Relaxed structures from a DFT study of an O vacancy near the interface of amorphous HfO2 on monolayer MoS2

They can include metastable forms and reference structures, such as a clean host or a free molecule. Learned potentials proposed many of the starting structures, and made any amorphous part.

A periodic cell (H8Hf46Mo16O95S32, charge +2), relaxed in HSE06+D3(BJ):
197
Lattice="12.6898 0 0 0 10.9897 0 0 0 19.6023" pbc="T T T"
S 1.254 1.432 1.544
S 4.416 1.442 1.546
S 7.594 1.44 1.538
S 6.009 4.175 1.543
S 12.364 4.17 1.543
S 1.262 6.924 1.522
S 7.597 6.933 1.529
S 10.777 6.92 1.521
S 2.852 9.691 1.529
S 9.187 9.702 1.545
S 12.371 9.689 1.511
S 10.777 1.449 1.568
S 2.835 4.173 1.559
S 9.2 4.174 1.556
S 4.417 6.943 1.551
S 6.008 9.696 1.561
Mo 10.79 8.76 3.045
Mo 2.835 0.522 3.083
Mo 6.009 0.53 3.085
Mo 9.176 0.53 3.082
Mo 12.362 0.509 3.079
Mo 1.253 3.26 3.092
Mo 4.427 3.267 3.087
Mo 7.598 3.27 3.075
Mo 10.782 3.277 3.103
Mo 2.842 6.013 3.075
Mo 6.013 6.017 3.07
Mo 9.184 6.02 3.067
Mo 12.368 6.013 3.063
Mo 1.263 8.76 3.051
Mo 4.426 8.771 3.082
Mo 7.594 8.762 3.068
S 1.238 1.417 4.609
S 4.42 1.436 4.624
S 7.588 1.447 4.621
S 10.759 1.425 4.627
S 2.848 4.187 4.626
S 6.016 4.192 4.611
S 9.179 4.199 4.617
S 12.37 4.204 4.622
S 1.264 6.934 4.599
S 4.43 6.932 4.61
S 7.598 6.937 4.603
S 10.773 6.936 4.585
S 2.832 9.672 4.61
S 6.017 9.681 4.622
S 9.195 9.656 4.574
S 12.376 9.653 4.581
H 8.922 10.225 6.714
H 11.436 7.418 6.825
H 9.091 3.412 6.982
O 2.384 1.944 7.146
O 12.041 2.565 7.312
O 11.81 10.676 7.323
O 12.227 7.54 7.363
O 9.044 10.892 7.396
H 6.327 5.407 7.464
Hf 10.658 1.246 7.557
O 1.635 4.75 7.72
O 6.82 6.218 7.657
O 3.641 6.62 7.744
O 9.082 2.911 7.811
O 4.284 9.857 7.795
O 5.387 3.945 7.866
O 1.876 9.806 7.973
O 11.194 5.031 8.184
Hf 3.057 0.545 8.335
O 5.119 1.152 8.331
Hf 1.023 2.819 8.262
Hf 3.654 4.742 8.351
Hf 12.634 9.329 8.412
Hf 0.191 5.901 8.537
O 7.561 9.078 8.457
Hf 3.241 8.29 8.62
Hf 6.543 2.622 8.789
Hf 5.957 10.277 8.78
O 1.329 7.536 9.096
Hf 7.239 7.185 9.243
O 1.036 1.12 9.319
O 9.136 6.492 9.318
O 7.418 0.793 9.383
Hf 9.75 4.53 9.409
O 10.679 8.911 9.431
Hf 9.082 10.128 9.438
O 10.357 0.805 9.479
O 2.959 3.097 9.457
O 5.305 8.084 9.497
O 7.79 4.05 9.747
O 0.66 4.098 10.113
O 3.152 0.124 10.342
O 3.749 5.349 10.329
O 12.197 6.507 10.396
O 0.449 9.653 10.378
O 10.873 3.229 10.641
O 5.892 2.687 10.692
O 3.092 8.291 10.734
O 5.768 10.415 10.721
Hf 10.206 7.418 10.919
O 8.418 8.538 10.862
O 6.495 6.11 10.969
Hf 1.117 0.438 11.186
Hf 2.456 3.896 11.228
Hf 4.643 6.997 11.217
Hf 0.865 7.869 11.203
O 10.197 5.427 11.276
O 8.763 10.931 11.342
Hf 10.191 1.544 11.437
Hf 6.801 1.003 11.529
Hf 7.093 4.204 11.681
Hf 12.07 4.725 11.743
O 8.286 2.465 11.847
Hf 4.031 10.151 11.868
O 1.402 5.484 12.007
O 11.976 0.7 12.126
O 1.754 2.184 12.133
O 11.669 8.226 12.106
O 5.248 8.554 12.488
O 2.118 10.245 12.528
O 4.934 0.67 12.81
Hf 8.293 9.347 12.81
O 3.819 6.491 12.988
O 9.278 7.437 13.005
O 1.572 7.845 13.034
O 8.458 4.728 13.089
O 7.311 0.071 13.33
O 6.263 3.183 13.342
O 9.996 1.683 13.444
O 12.363 3.537 13.358
O 3.076 3.935 13.491
O 12.042 6.076 13.534
O 10.021 9.821 13.507
O 6.103 5.851 14.003
Hf 2.001 6.035 13.959
Hf 11.068 7.908 14.063
Hf 11.309 0.309 14.158
Hf 1.427 2.582 14.168
Hf 8.604 2.996 14.242
Hf 5.039 7.602 14.321
Hf 8.112 6.291 14.436
O 7.182 8.311 14.418
Hf 1.672 9.393 14.402
O 12.329 9.502 14.54
Hf 5.916 0.817 14.605
Hf 4.909 4.215 14.552
O 1.749 0.503 14.688
O 3.652 9.081 14.797
Hf 11.624 4.756 15.127
O 1.069 4.529 15.225
O 10.036 6.151 15.164
O 12.508 1.763 15.333
O 4.7 2.267 15.297
O 3.659 5.846 15.365
O 1.504 7.453 15.354
O 7.525 1.783 15.495
O 10.189 3.299 15.454
O 7.824 4.511 15.502
O 10.266 0.503 15.803
O 5.702 10.272 15.756
O 9.995 8.669 15.867
O 2.298 2.543 16.131
O 12.065 6.55 16.309
O 5.28 7.737 16.342
O 7.887 6.895 16.494
O 5.361 4.389 16.582
Hf 7.119 8.83 16.623
O 1.709 9.618 16.614
Hf 1.322 0.676 16.734
Hf 3.942 9.443 16.858
Hf 11.278 2.06 17.018
O 11.911 4.069 17.09
Hf 10.258 7.084 17.109
O 8.129 10.486 17.088
Hf 0.891 7.68 17.209
Hf 4.247 2.337 17.251
Hf 1.276 3.946 17.266
Hf 7.296 5.012 17.347
Hf 10.313 10.156 17.34
O 12.135 0.085 17.385
O 3.348 0.458 17.398
Hf 3.868 5.956 17.394
Hf 7.813 1.503 17.491
O 1.694 5.881 17.771
O 3.119 7.854 17.791
O 11.686 8.401 17.914
O 5.886 1.509 17.962
O 0.567 2.19 17.998
O 3.293 3.979 18.033
O 7.932 3.373 18.118
O 9.801 1.206 18.164
O 9.235 5.629 18.216
O 9.025 8.496 18.235
O 5.7 9.324 18.16
O 5.705 5.986 18.481
H 5.89 10.141 18.633
H 9.605 4.885 18.697
H 5.851 6.689 19.121
H 8.91 8.363 19.178

A periodic cell (H8Hf46Mo16O95S32, charge +2), relaxed in HSE06+D3(BJ):
197
Lattice="12.6898 0 0 0 10.9897 0 0 0 19.6023" pbc="T T T"
S 1.161 6.879 1.544
S 2.742 9.65 1.54
S 12.257 9.652 1.531
S 1.143 1.398 1.556
S 4.31 1.405 1.553
S 7.499 1.408 1.559
S 10.666 1.414 1.597
S 2.726 4.142 1.572
S 5.909 4.149 1.555
S 12.255 4.141 1.566
S 9.098 4.15 1.586
S 4.312 6.9 1.566
S 7.501 6.9 1.559
S 10.669 6.879 1.568
S 5.903 9.656 1.577
S 9.058 9.678 1.584
Mo 2.729 0.485 3.092
Mo 5.902 0.496 3.095
Mo 9.067 0.498 3.118
Mo 12.257 0.473 3.098
Mo 1.148 3.224 3.108
Mo 4.322 3.232 3.093
Mo 7.492 3.238 3.095
Mo 10.678 3.246 3.129
Mo 2.739 5.977 3.097
Mo 5.909 5.985 3.089
Mo 9.077 5.988 3.107
Mo 12.269 5.98 3.092
Mo 1.156 8.72 3.065
Mo 4.316 8.733 3.095
Mo 7.483 8.728 3.097
Mo 10.676 8.73 3.076
S 1.139 1.38 4.623
S 4.314 1.401 4.63
S 7.471 1.415 4.643
S 2.748 4.145 4.638
S 5.905 4.156 4.624
S 9.071 4.161 4.645
S 12.272 4.169 4.645
S 1.166 6.901 4.622
S 4.325 6.899 4.629
S 7.485 6.904 4.632
S 10.672 6.906 4.619
S 2.724 9.638 4.622
S 9.081 9.622 4.61
S 12.272 9.617 4.598
S 5.899 9.651 4.639
S 10.662 1.393 4.652
H 8.848 10.231 6.738
H 11.411 7.385 6.84
H 9.012 3.362 6.942
O 2.385 1.905 7.13
O 12.029 2.554 7.315
O 11.803 10.664 7.324
O 12.215 7.521 7.353
O 9.02 10.893 7.414
Hf 10.652 1.226 7.534
H 6.297 5.409 7.463
O 6.786 6.227 7.638
O 1.642 4.73 7.68
O 9.033 2.906 7.798
O 3.642 6.624 7.802
O 4.276 9.866 7.84
O 5.385 3.946 7.884
O 1.863 9.789 7.986
O 11.184 5.047 8.096
Hf 1.032 2.8 8.236
Hf 3.051 0.54 8.367
O 5.109 1.168 8.403
Hf 3.644 4.73 8.361
Hf 12.616 9.294 8.407
Hf 0.191 5.868 8.521
O 7.537 9.108 8.479
Hf 3.207 8.297 8.661
Hf 6.536 2.643 8.833
Hf 5.933 10.291 8.851
O 1.305 7.499 9.102
O 9.136 6.535 9.238
Hf 7.245 7.194 9.21
O 1.061 1.096 9.308
Hf 9.727 4.557 9.305
O 7.415 0.822 9.437
O 2.94 3.082 9.443
O 10.655 8.905 9.424
O 10.363 0.791 9.463
O 5.303 8.115 9.521
Hf 9.079 10.129 9.452
O 7.79 4.076 9.748
O 0.62 4.136 10.039
O 3.745 5.32 10.347
O 3.178 0.059 10.382
O 12.111 6.508 10.369
O 0.428 9.605 10.358
O 10.863 3.24 10.549
O 5.942 2.756 10.775
O 3.068 8.224 10.769
O 5.792 10.451 10.799
O 6.533 6.103 10.922
Hf 10.185 7.41 10.928
O 8.425 8.549 10.89
Hf 1.129 0.37 11.156
Hf 2.386 3.918 11.216
O 10.057 5.396 11.193
Hf 4.674 6.978 11.164
Hf 0.823 7.811 11.233
Hf 10.237 1.554 11.388
O 8.799 10.947 11.372
Hf 6.832 1.05 11.562
Hf 7.208 4.253 11.705
Hf 11.977 4.729 11.668
O 8.366 2.508 11.83
O 1.327 5.569 11.943
Hf 4.073 10.143 11.967
O 11.978 0.673 12.109
O 1.715 2.127 12.05
O 11.632 8.271 12.083
O 5.35 8.534 12.416
O 2.094 10.11 12.473
O 4.941 0.734 12.833
Hf 8.329 9.386 12.83
O 3.81 6.588 12.964
O 9.279 7.467 13.072
O 8.544 4.725 13.229
O 1.286 7.723 13.164
O 12.37 3.538 13.286
O 2.858 3.97 13.302
O 11.696 5.99 13.324
O 7.359 0.147 13.381
O 10.056 1.714 13.405
O 6.484 3.078 13.453
O 10.028 9.828 13.613
O 6.221 5.951 13.838
Hf 2.146 5.935 13.909
Hf 11.361 0.314 14.138
Hf 1.45 2.6 14.066
Hf 11.182 7.925 14.098
Hf 8.65 2.911 14.197
Hf 5.033 7.638 14.227
Hf 1.746 9.338 14.342
O 7.205 8.408 14.447
Hf 8.193 6.383 14.507
O 3.813 9.342 14.526
O 12.415 9.561 14.494
O 1.714 0.509 14.612
Hf 5.923 0.923 14.598
Hf 5.563 4.289 14.937
Hf 11.635 4.796 14.976
O 1.066 4.56 15.157
O 12.491 1.809 15.308
O 10.046 6.149 15.327
O 2.191 7.426 15.326
O 4.793 2.402 15.394
O 10.173 3.385 15.44
O 3.954 5.562 15.355
O 7.552 1.831 15.601
O 7.558 4.607 15.572
O 10.223 0.634 15.741
O 12.284 6.92 15.77
O 5.707 10.416 15.822
O 10.271 8.716 16.017
O 2.295 2.525 16.076
O 5.215 7.811 16.234
Hf 7.023 8.915 16.55
O 1.773 9.612 16.519
Hf 1.287 0.684 16.642
O 7.855 7.04 16.581
Hf 3.933 9.472 16.791
Hf 11.251 2.201 16.934
O 11.928 4.266 17.014
O 5.501 4.383 16.977
Hf 1.174 7.628 17.117
Hf 1.302 3.934 17.175
Hf 10.647 7.102 17.202
O 12.134 0.017 17.321
Hf 4.233 2.306 17.318
Hf 10.239 10.338 17.31
O 8.117 10.433 17.279
O 3.313 0.455 17.38
Hf 3.958 5.911 17.384
Hf 7.4 5.177 17.543
Hf 7.784 1.576 17.588
O 1.869 5.829 17.607
O 3.215 7.878 17.84
O 0.476 2.228 17.896
O 9.819 1.325 18.122
O 5.876 1.539 18.082
O 3.271 3.92 18.055
O 5.647 9.299 18.144
O 7.991 3.443 18.161
O 9.389 5.721 18.22
O 12.255 7.547 18.248
O 5.768 6.229 18.516
O 9.851 8.611 18.49
H 9.772 4.994 18.718
H 5.85 10.08 18.669
H 5.841 7.083 18.954
H 10.161 8.473 19.389

A periodic cell (H8Hf46Mo16O95S32), relaxed in HSE06+D3(BJ):
197
Lattice="12.6898 0 0 0 10.9897 0 0 0 19.6023" pbc="T T T"
S 1.237 1.452 1.537
S 4.394 1.467 1.526
S 7.582 1.456 1.515
S 2.815 4.19 1.549
S 5.994 4.187 1.529
S 12.35 4.182 1.539
S 1.245 6.943 1.506
S 7.588 6.941 1.512
S 10.767 6.927 1.512
S 4.392 6.962 1.532
S 2.833 9.716 1.508
S 5.991 9.726 1.543
S 9.179 9.71 1.532
S 12.363 9.708 1.495
S 10.768 1.466 1.577
S 9.197 4.187 1.551
Mo 5.991 6.031 3.04
Mo 12.358 6.027 3.046
Mo 1.251 8.778 3.027
Mo 4.405 8.795 3.05
Mo 7.564 8.771 3.036
Mo 10.79 8.77 3.02
Mo 2.819 0.543 3.061
Mo 9.146 0.542 3.063
Mo 12.356 0.513 3.065
Mo 5.985 0.555 3.055
Mo 1.241 3.276 3.08
Mo 4.406 3.287 3.065
Mo 7.583 3.287 3.051
Mo 10.765 3.298 3.098
Mo 2.823 6.028 3.052
Mo 9.169 6.027 3.052
S 9.177 9.657 4.531
S 1.229 1.433 4.582
S 10.738 1.431 4.61
S 4.407 1.457 4.592
S 7.564 1.465 4.589
S 2.839 4.21 4.603
S 6.003 4.213 4.576
S 9.157 4.212 4.601
S 12.363 4.224 4.603
S 1.255 6.954 4.57
S 4.416 6.955 4.571
S 7.577 6.952 4.564
S 10.764 6.952 4.559
S 2.822 9.692 4.578
S 5.998 9.703 4.581
S 12.37 9.66 4.552
H 8.918 10.173 6.639
H 11.516 7.434 6.673
H 8.963 3.38 7.01
O 2.388 1.955 7.157
H 6.318 5.502 7.327
O 12.223 7.54 7.327
O 11.873 10.7 7.304
Hf 10.663 1.215 7.421
O 12.002 2.593 7.362
O 9.089 10.795 7.358
O 6.684 6.345 7.617
O 1.625 4.754 7.715
O 8.974 2.875 7.84
O 5.366 3.907 7.815
O 3.654 6.619 7.816
O 4.301 9.858 7.856
O 1.887 9.81 7.994
O 11.141 5.032 8.225
Hf 3.079 0.558 8.334
O 5.133 1.162 8.35
Hf 1.019 2.818 8.254
Hf 3.658 4.72 8.329
Hf 12.64 9.319 8.386
Hf 0.162 5.905 8.495
O 7.528 9.053 8.511
Hf 6.586 2.635 8.711
Hf 3.235 8.3 8.651
Hf 5.957 10.29 8.875
O 1.298 7.532 9.079
O 7.452 0.764 9.306
O 1.058 1.132 9.326
O 9.14 6.488 9.31
Hf 7.22 7.126 9.256
O 10.379 0.797 9.385
Hf 9.713 4.47 9.417
O 10.689 8.898 9.413
Hf 9.09 10.121 9.388
O 2.97 3.095 9.459
O 7.632 4.357 9.545
O 5.304 8.127 9.607
O 0.709 4.145 10.095
O 3.167 0.115 10.345
O 3.787 5.32 10.346
O 12.17 6.504 10.377
O 0.437 9.655 10.365
O 5.959 2.725 10.633
O 11.063 3.249 10.554
O 3.042 8.231 10.749
O 5.804 10.596 10.826
Hf 10.197 7.394 10.887
O 8.432 8.537 10.855
O 8.528 2.621 11.131
O 6.487 6.131 11.066
Hf 1.149 0.427 11.177
Hf 2.459 3.912 11.213
Hf 4.614 6.983 11.249
Hf 0.856 7.867 11.186
Hf 10.305 1.573 11.289
O 10.165 5.379 11.283
O 8.829 10.954 11.316
Hf 7.038 1.111 11.515
Hf 7.191 4.174 11.54
Hf 12.084 4.727 11.701
Hf 4.061 10.202 11.912
O 1.401 5.529 11.982
O 12.012 0.727 12.131
O 1.758 2.193 12.116
O 11.646 8.214 12.091
O 5.246 8.577 12.479
O 2.108 10.224 12.514
Hf 8.264 9.306 12.771
O 9.278 7.404 12.998
O 1.537 7.869 13.034
O 4.669 0.635 13.058
O 6.764 2.619 13.103
O 8.408 4.657 13.112
O 3.809 6.506 13.08
O 9.836 1.699 13.295
O 12.356 3.562 13.333
O 7.229 10.96 13.264
O 3.035 3.963 13.481
O 9.977 9.818 13.49
O 12.124 6.118 13.602
O 6.054 5.791 14.043
Hf 1.891 6.069 13.96
Hf 11.056 7.937 14.044
Hf 11.214 0.35 14.1
Hf 1.411 2.574 14.145
Hf 5.066 7.672 14.31
Hf 8.588 2.987 14.365
Hf 8.11 6.261 14.436
O 7.179 8.255 14.38
Hf 1.644 9.419 14.395
O 12.297 9.577 14.476
Hf 5.946 0.853 14.568
O 1.776 0.515 14.673
Hf 4.729 4.398 14.67
O 3.623 9.048 14.807
O 1.043 4.525 15.23
Hf 11.63 4.769 15.162
O 10.04 6.153 15.158
O 12.502 1.75 15.293
O 4.83 2.421 15.28
O 1.407 7.485 15.361
O 10.241 3.273 15.471
O 7.809 4.515 15.545
O 3.499 5.785 15.476
O 7.561 1.758 15.604
O 5.723 10.264 15.736
O 10.248 0.519 15.778
O 10.019 8.672 15.851
O 2.326 2.569 16.086
O 5.271 7.727 16.319
O 12.056 6.491 16.419
O 7.898 6.908 16.485
O 5.333 4.522 16.633
O 1.7 9.631 16.609
Hf 1.327 0.682 16.702
Hf 7.107 8.842 16.661
Hf 3.944 9.454 16.851
Hf 11.29 2.054 17.019
O 11.93 4.045 17.105
Hf 10.253 7.099 17.127
O 8.133 10.485 17.097
Hf 4.247 2.348 17.232
Hf 0.883 7.686 17.247
O 12.134 0.095 17.348
O 3.363 0.47 17.333
Hf 1.291 3.952 17.267
Hf 10.314 10.167 17.33
Hf 7.296 5.05 17.407
Hf 3.858 5.965 17.506
Hf 7.789 1.487 17.602
O 1.695 5.882 17.813
O 3.095 7.875 17.782
O 11.681 8.44 17.893
O 5.848 1.548 17.982
O 0.604 2.178 17.963
O 3.29 3.963 18.049
O 7.915 3.385 18.119
O 9.818 1.202 18.155
O 9.235 5.639 18.221
O 9.028 8.507 18.233
O 5.686 9.261 18.153
O 5.728 6.03 18.527
H 9.577 4.978 18.832
H 5.844 9.789 18.948
H 8.942 8.461 19.192
H 5.856 6.545 19.331

A periodic cell (H16Hf92Mo32O191S64, charge +2), relaxed in HSE06+D3(BJ):
395
Lattice="12.6898 10.9897 0 -12.6898 10.9897 0 0 0 19.6023" pbc="T T T"
S 1.218 1.393 1.533
S -0.366 4.141 1.537
S -5.132 6.902 1.542
S -1.959 6.877 1.55
S 1.224 6.881 1.525
S 4.373 6.894 1.539
S 7.558 6.884 1.519
S -9.872 9.647 1.532
S -0.37 9.654 1.53
S 2.803 9.651 1.529
S 5.959 9.653 1.544
S 9.148 9.66 1.528
S -8.308 12.386 1.547
S 4.37 12.391 1.546
S 7.55 12.394 1.524
S -6.718 15.12 1.539
S 5.965 15.133 1.545
S -1.947 17.859 1.514
S 1.224 17.868 1.527
S -0.351 20.633 1.498
S -3.534 4.146 1.553
S 2.794 4.134 1.554
S -6.718 9.648 1.572
S -3.568 9.68 1.584
S -5.127 12.384 1.558
S -1.955 12.39 1.597
S 1.208 12.381 1.565
S 10.739 12.403 1.553
S -3.527 15.114 1.561
S -0.365 15.112 1.558
S 2.793 15.121 1.567
S 4.375 17.896 1.569
Mo 7.55 8.719 3.048
Mo -1.939 19.705 3.027
Mo 1.223 19.707 3.05
Mo -0.366 0.468 3.062
Mo -1.949 3.242 3.091
Mo 1.21 3.219 3.085
Mo -6.716 5.978 3.081
Mo -3.553 5.979 3.081
Mo -0.359 5.975 3.069
Mo 2.801 5.972 3.076
Mo 5.972 5.975 3.061
Mo -8.306 8.732 3.095
Mo -5.141 8.722 3.093
Mo -1.951 8.723 3.068
Mo 1.22 8.714 3.055
Mo 4.384 8.725 3.071
Mo -9.897 11.471 3.081
Mo -6.723 11.476 3.095
Mo -3.556 11.483 3.121
Mo -0.366 11.458 3.108
Mo 2.796 11.469 3.092
Mo 5.967 11.476 3.074
Mo 9.135 11.48 3.064
Mo -8.305 14.215 3.083
Mo -5.134 14.221 3.084
Mo -1.949 14.226 3.119
Mo 1.215 14.208 3.11
Mo 4.388 14.215 3.09
Mo 7.557 14.22 3.069
Mo -3.545 16.968 3.062
Mo -0.362 16.961 3.069
Mo 2.801 16.961 3.085
S 9.151 9.611 4.546
S 1.193 1.376 4.601
S -3.551 4.149 4.619
S 2.806 4.143 4.621
S -0.361 4.163 4.615
S -5.134 6.892 4.618
S -1.958 6.89 4.6
S 1.227 6.892 4.607
S 4.393 6.891 4.604
S 7.556 6.901 4.59
S -9.905 9.636 4.614
S -6.721 9.643 4.641
S -3.54 9.613 4.608
S -0.351 9.603 4.597
S 2.798 9.623 4.61
S 5.978 9.635 4.607
S -8.315 12.387 4.623
S -5.154 12.404 4.641
S 1.213 12.368 4.637
S 4.39 12.381 4.625
S 7.55 12.39 4.608
S 10.721 12.376 4.604
S -6.72 15.147 4.608
S 2.815 15.136 4.635
S 5.981 15.136 4.613
S -3.554 15.157 4.624
S -0.359 15.157 4.637
S -1.96 17.891 4.58
S 1.222 17.886 4.605
S 4.39 17.881 4.62
S -0.362 20.604 4.566
S -1.964 12.382 4.657
H 8.974 10.204 6.621
H -3.73 10.112 6.775
H -1.359 7.34 6.927
H -1.295 18.473 6.854
H -3.701 14.292 6.957
H -3.734 3.456 7.113
O -10.272 12.895 7.111
O -0.615 2.61 7.239
O 2.479 13.072 7.242
O -0.898 10.633 7.289
O 11.928 10.728 7.253
O 9.171 10.854 7.3
O -0.453 18.589 7.305
O -0.527 7.464 7.394
O -0.697 13.537 7.419
H 6.29 16.44 7.358
O -5.906 6.272 7.495
O -3.658 10.791 7.452
Hf 10.735 12.234 7.478
H -6.332 16.369 7.489
O 6.8 6.227 7.642
Hf -2.049 12.172 7.599
O 1.607 15.753 7.635
O 3.641 17.583 7.637
O 1.65 4.769 7.695
O 3.665 6.64 7.808
O -8.344 9.809 7.801
O 4.278 9.872 7.816
O -3.712 13.795 7.787
O 5.327 14.899 7.811
O 1.857 9.828 7.948
O 8.922 13.878 7.896
O -7.263 14.906 7.881
O -10.742 9.809 7.968
O -1.613 16.159 8.048
Hf 1.068 2.821 8.213
Hf 3.684 4.737 8.344
Hf -9.553 11.522 8.314
Hf 3.069 11.558 8.334
O -7.486 12.085 8.293
O 5.154 12.153 8.286
Hf 0.999 13.86 8.342
Hf 3.596 15.711 8.312
O -1.552 4.951 8.402
O 7.562 9.1 8.389
Hf -0.075 9.29 8.404
Hf 0.005 20.335 8.36
Hf 0.156 16.878 8.5
Hf 0.156 5.842 8.614
Hf -9.392 8.224 8.596
Hf 3.2 8.327 8.628
O -5.08 8.928 8.565
Hf 6.601 13.639 8.672
Hf -6.658 10.174 8.785
Hf 5.96 10.306 8.825
Hf -6.075 13.564 8.754
O 1.358 18.525 9.039
O 1.262 7.565 9.09
Hf -5.45 6.934 9.242
Hf 7.257 7.219 9.209
O 7.498 11.724 9.227
O 1.01 1.154 9.301
Hf 9.11 10.143 9.341
O 1.097 12.133 9.326
O -3.574 17.465 9.338
O 3.002 3.07 9.402
O -3.506 6.465 9.388
O -5.234 11.716 9.416
O 10.449 11.781 9.387
Hf -2.889 15.513 9.379
O -1.975 19.902 9.355
O -7.371 7.994 9.496
O 5.347 8.177 9.527
O -1.962 8.831 9.467
Hf -3.565 10.01 9.505
O -2.293 11.706 9.509
Hf -3.067 4.426 9.588
O 2.891 14.247 9.638
O 7.483 15.487 9.573
O -4.839 15.01 9.741
O 0.344 15.223 9.822
O 0.785 4.173 10.059
O 3.771 16.519 10.206
O 3.809 5.309 10.328
O 0.436 9.75 10.339
O 3.202 11.129 10.339
O -9.542 11.179 10.325
O 0.461 20.675 10.336
O -0.449 17.583 10.38
O -0.462 6.496 10.499
O 5.985 13.584 10.542
O -1.546 3.225 10.577
O -1.841 14.168 10.625
O 3.081 8.247 10.704
O -9.581 8.343 10.727
O -6.93 10.374 10.709
O -6.74 13.649 10.67
O 8.442 8.566 10.767
O 5.821 10.612 10.775
O 6.519 6.094 10.909
Hf -2.431 18.413 10.851
Hf -2.465 7.331 11.026
O -4.18 8.513 10.967
O 8.568 13.693 10.982
O -6.159 6.239 11.133
Hf 0.925 18.915 11.139
Hf 2.535 3.869 11.209
Hf 4.674 7.013 11.16
Hf 0.818 7.995 11.208
Hf -11.57 11.464 11.156
Hf 1.205 11.496 11.203
O -2.377 16.413 11.217
Hf -8.019 7.007 11.266
O 8.885 10.96 11.272
Hf 10.313 12.594 11.288
O -2.52 5.321 11.363
O -3.874 10.894 11.386
Hf 7.124 12.088 11.426
Hf -2.459 12.494 11.45
Hf -5.844 11.949 11.498
Hf 3.031 14.981 11.512
Hf -5.562 15.172 11.643
Hf 6.908 15.184 11.605
Hf -0.509 15.67 11.621
Hf -0.564 4.688 11.737
Hf -8.684 10.181 11.836
O -4.371 13.419 11.847
Hf 4.113 10.19 11.895
O 1.511 16.361 11.919
O -0.676 0.733 12.144
O 1.783 2.195 12.126
O 1.442 5.319 12.113
O -1.034 8.292 12.145
O 1.854 13.264 12.117
O -1.007 19.263 12.081
O -0.638 11.717 12.183
O 5.348 8.556 12.405
O 2.11 10.138 12.441
O 4.962 15.192 12.354
O -7.523 8.605 12.546
O -10.594 10.272 12.509
Hf 8.267 9.301 12.705
O -7.757 11.692 12.764
O 3.877 6.553 12.948
Hf -4.345 9.329 12.869
O -3.369 18.412 12.906
O 1.512 7.758 13.021
O -4.173 15.69 13.039
O 1.553 18.87 13.005
O -4.473 4.714 13.123
O -3.392 7.406 13.116
O 4.606 11.632 13.052
O 6.942 13.424 13.061
O 3.759 17.476 13.068
O 7.172 10.881 13.166
O -5.376 11.048 13.32
O 9.819 12.733 13.272
O -0.343 14.571 13.337
O -0.329 3.493 13.382
O -0.818 6.018 13.401
O -2.662 12.638 13.45
O -6.333 14.104 13.367
O 3.217 3.907 13.492
O 9.96 9.851 13.481
O -0.469 17.141 13.615
O -2.659 9.785 13.662
O 2.811 15.018 13.703
O 6.161 5.834 13.895
Hf 2.162 6.006 13.939
Hf 1.785 17.048 13.956
Hf -1.621 18.979 13.979
Hf 11.174 11.391 14.1
Hf 1.35 13.577 14.127
Hf 1.447 2.581 14.153
O -6.634 5.975 14.23
Hf -1.542 7.867 14.176
Hf -1.339 11.257 14.181
Hf -4.07 13.94 14.194
Hf 5.139 7.633 14.254
Hf -7.761 7.671 14.341
O 7.252 8.273 14.333
Hf 1.747 9.354 14.344
Hf 8.58 14.056 14.335
Hf -4.534 17.264 14.369
Hf 1.591 20.434 14.382
Hf -4.587 6.328 14.517
O -5.525 8.375 14.452
O -0.271 9.492 14.53
Hf -6.783 11.844 14.541
Hf 5.983 11.911 14.455
Hf 4.684 15.466 14.467
O -0.44 20.617 14.506
O 1.695 11.478 14.618
Hf -7.675 15.188 14.564
O 3.776 9.151 14.693
O -10.896 11.521 14.694
O -9.161 9.097 14.85
Hf -1.024 4.801 15.039
O 4.844 13.501 15.141
O -2.598 17.253 15.09
O 1.123 4.551 15.168
Hf -1.095 15.786 15.167
O -0.168 1.756 15.328
O 3.818 5.81 15.336
O -2.67 6.124 15.282
O 1.829 7.443 15.306
O -0.208 12.728 15.344
O -7.962 13.268 15.333
O 0.96 15.537 15.313
O -2.41 3.31 15.434
O -2.501 14.313 15.431
O 3.478 16.907 15.421
O 1.299 18.513 15.35
O -5.149 12.737 15.503
O -4.837 15.503 15.452
O -4.856 4.559 15.597
O 7.573 12.821 15.582
O -7.081 10.315 15.691
O 5.859 10.36 15.71
O -2.481 11.545 15.784
O 10.234 11.572 15.794
O -0.494 6.832 15.9
O 9.877 8.773 15.874
O 2.307 2.555 16.122
O -2.437 8.654 16.057
O 2.281 13.535 16.082
O 5.413 7.799 16.253
O 7.947 6.899 16.441
O -7.551 7.794 16.384
O -0.687 17.45 16.514
O -4.91 7.035 16.587
Hf -5.768 8.877 16.565
Hf 7.235 8.909 16.55
O 1.81 9.615 16.572
O -11.086 9.665 16.626
O -7.239 15.388 16.607
O 5.288 15.538 16.599
Hf 1.349 11.641 16.668
Hf -11.435 11.708 16.724
Hf 4.076 9.503 16.755
Hf -8.892 9.471 16.888
Hf -1.424 2.181 17.002
Hf -1.414 13.049 16.998
O -0.729 4.269 17.058
Hf 4.269 13.431 17.094
O -0.826 15.006 17.136
Hf -2.489 18.145 17.088
Hf 1.329 3.983 17.22
Hf -2.109 7.029 17.246
Hf 1.139 7.657 17.166
O 8.146 10.588 17.246
O 3.417 11.488 17.225
Hf 0.82 18.679 17.241
Hf 10.279 10.246 17.334
Hf -2.462 10.251 17.347
O -4.6 10.362 17.258
Hf -8.451 13.283 17.269
Hf 1.244 14.916 17.275
Hf -5.33 16.011 17.312
Hf -5.459 5.127 17.403
Hf 3.999 5.942 17.359
O -0.566 10.955 17.36
O 12.078 11.186 17.426
Hf 3.797 16.958 17.438
O -9.419 11.472 17.451
Hf -4.897 12.479 17.488
Hf 7.765 12.603 17.56
O 1.89 5.87 17.682
O 3.294 7.877 17.735
O 1.65 16.859 17.806
O 2.988 18.88 17.827
O 5.818 12.595 17.95
O -1.068 19.503 17.864
O 0.537 2.292 17.976
O 3.36 3.953 18.029
O -6.81 12.447 17.996
O 0.559 13.111 17.958
O 3.254 14.956 18.017
O 5.798 9.326 18.102
O -7.141 9.466 18.148
O 9.794 12.409 18.149
O -4.766 14.339 18.09
O -3.43 5.667 18.179
O 8.96 8.504 18.228
O -2.912 12.223 18.161
O 7.797 14.476 18.233
O -3.402 16.607 18.179
O -0.495 7.57 18.29
O 5.817 6.054 18.46
H -6.947 10.347 18.497
O 5.627 17.073 18.542
O -2.897 8.555 18.551
H 6.003 10.126 18.596
H -2.961 15.872 18.61
H -3.132 4.891 18.661
H 5.977 6.861 18.959
H -6.925 6.801 19.164
H 8.784 8.454 19.169
H -2.454 8.417 19.392
